Relaxed surfaces of Ta4SiTe4 (Pbam)

Miller indices refer to the conventional cell with roughly a = 10.5 Å, b = 18.3 Å, c = 4.8 Å. A slab's termination, or an adsorbate's site, needn't be the most stable one. Unless it was free, the lattice is the bulk crystal's, which may come from another functional.

A (120) slab (8 Si, 32 Ta and 32 Te atoms), relaxed in r2SCAN+rVV10 with the first 48 atoms held:
72
Lattice="4.7913 0 0 0 28.1969 0 0 0 32.9348" pbc="T T F"
Ta 2.396 22.034 11.977
Ta 0 26.252 12.134
Ta 2.396 14.587 12.437
Te 2.396 17.424 12.516
Te 0 20.488 12.563
Ta 0 12.855 12.742
Te 2.396 27.784 12.804
Ta 0 23.235 13.26
Ta 2.396 24.974 13.326
Ta 0 16.028 13.442
Te 0 10.211 13.809
Ta 2.396 11.858 14.177
Te 0 2.626 14.427
Te 2.396 5.683 14.557
Si 1.198 14.1 14.665
Si 3.594 14.1 14.665
Te 2.396 22.518 14.774
Te 0 25.574 14.904
Ta 2.396 16.342 15.153
Te 0 17.989 15.522
Ta 0 12.172 15.889
Ta 2.396 3.227 16.005
Ta 0 4.966 16.071
Te 2.396 0.416 16.527
Ta 0 15.345 16.589
Te 0 7.712 16.768
Te 2.396 10.777 16.815
Ta 2.396 13.614 16.894
Ta 0 1.949 17.196
Ta 2.396 6.166 17.354
Te 0 23.002 17.8
Te 2.396 16.227 18.01
Si 1.198 4.03 18.154
Si 3.594 4.03 18.154
Te 2.396 20.03 18.298
Te 0 13.255 18.508
Ta 2.396 1.894 18.954
Ta 0 6.112 19.111
Ta 2.396 22.643 19.414
Te 0 0.348 19.54
Te 2.396 25.48 19.493
Ta 0 20.912 19.719
Te 2.396 7.644 19.781
Ta 0 3.095 20.237
Ta 2.396 4.833 20.303
Ta 0 24.085 20.419
Te 0 18.268 20.785
Ta 2.396 19.915 21.154
Te 0 22.783 7.466
Te 2.396 25.812 7.574
Ta 2.396 23.368 9.036
Ta 0 25.119 9.094
Te 2.396 20.557 9.548
Te 0 27.879 9.796
Ta 0 22.094 10.227
Ta 2.396 26.312 10.374
Te 0 14.947 10.809
Si 1.198 24.175 11.178
Si 3.593 24.175 11.178
Te 2.396 11.962 11.331
Si 1.198 22.153 21.644
Si 3.593 22.153 21.644
Te 2.396 2.379 21.757
Te 0 5.424 21.874
Ta 2.396 24.394 22.128
Te 0 26.037 22.49
Ta 0 20.223 22.873
Ta 0 23.39 23.566
Te 2.396 18.817 23.778
Ta 2.396 21.663 23.876
Te 2.396 24.291 24.974
Te 0 21.306 25.505

A (010) slab (4 Si, 16 Ta and 16 Te atoms), relaxed in r2SCAN+rVV10:
36
Lattice="4.7913 0 0 0 10.6577 0 0 0 31.7306" pbc="T T F"
Te 2.396 9.472 7.459
Te 0 1.839 7.731
Ta 0 9.97 9.051
Ta 2.396 1.06 9.208
Te 0 7.134 9.405
Te 2.396 3.781 10.058
Ta 2.396 8.627 10.177
Ta 0 2.187 10.557
Si 1.198 0 11.231
Si 3.593 0 11.231
Ta 0 8.471 11.914
Ta 2.396 2.027 12.301
Te 2.396 6.876 12.435
Te 0 3.524 13.077
Ta 2.396 9.6 13.253
Ta 0 0.687 13.408
Te 0 8.838 14.731
Te 2.396 1.167 15.018
Te 2.396 6.496 16.713
Te 0 3.509 17
Ta 0 6.016 18.323
Ta 2.396 4.271 18.477
Te 0 8.853 18.653
Te 2.396 1.547 19.296
Ta 2.396 7.356 19.429
Ta 0 3.143 19.817
Si 1.198 5.329 20.5
Si 3.593 5.329 20.5
Ta 0 7.516 21.174
Ta 2.396 3.298 21.553
Te 2.396 9.11 21.673
Te 0 1.805 22.325
Ta 2.396 6.389 22.522
Ta 0 4.641 22.679
Te 0 7.167 23.999
Te 2.396 4.143 24.272
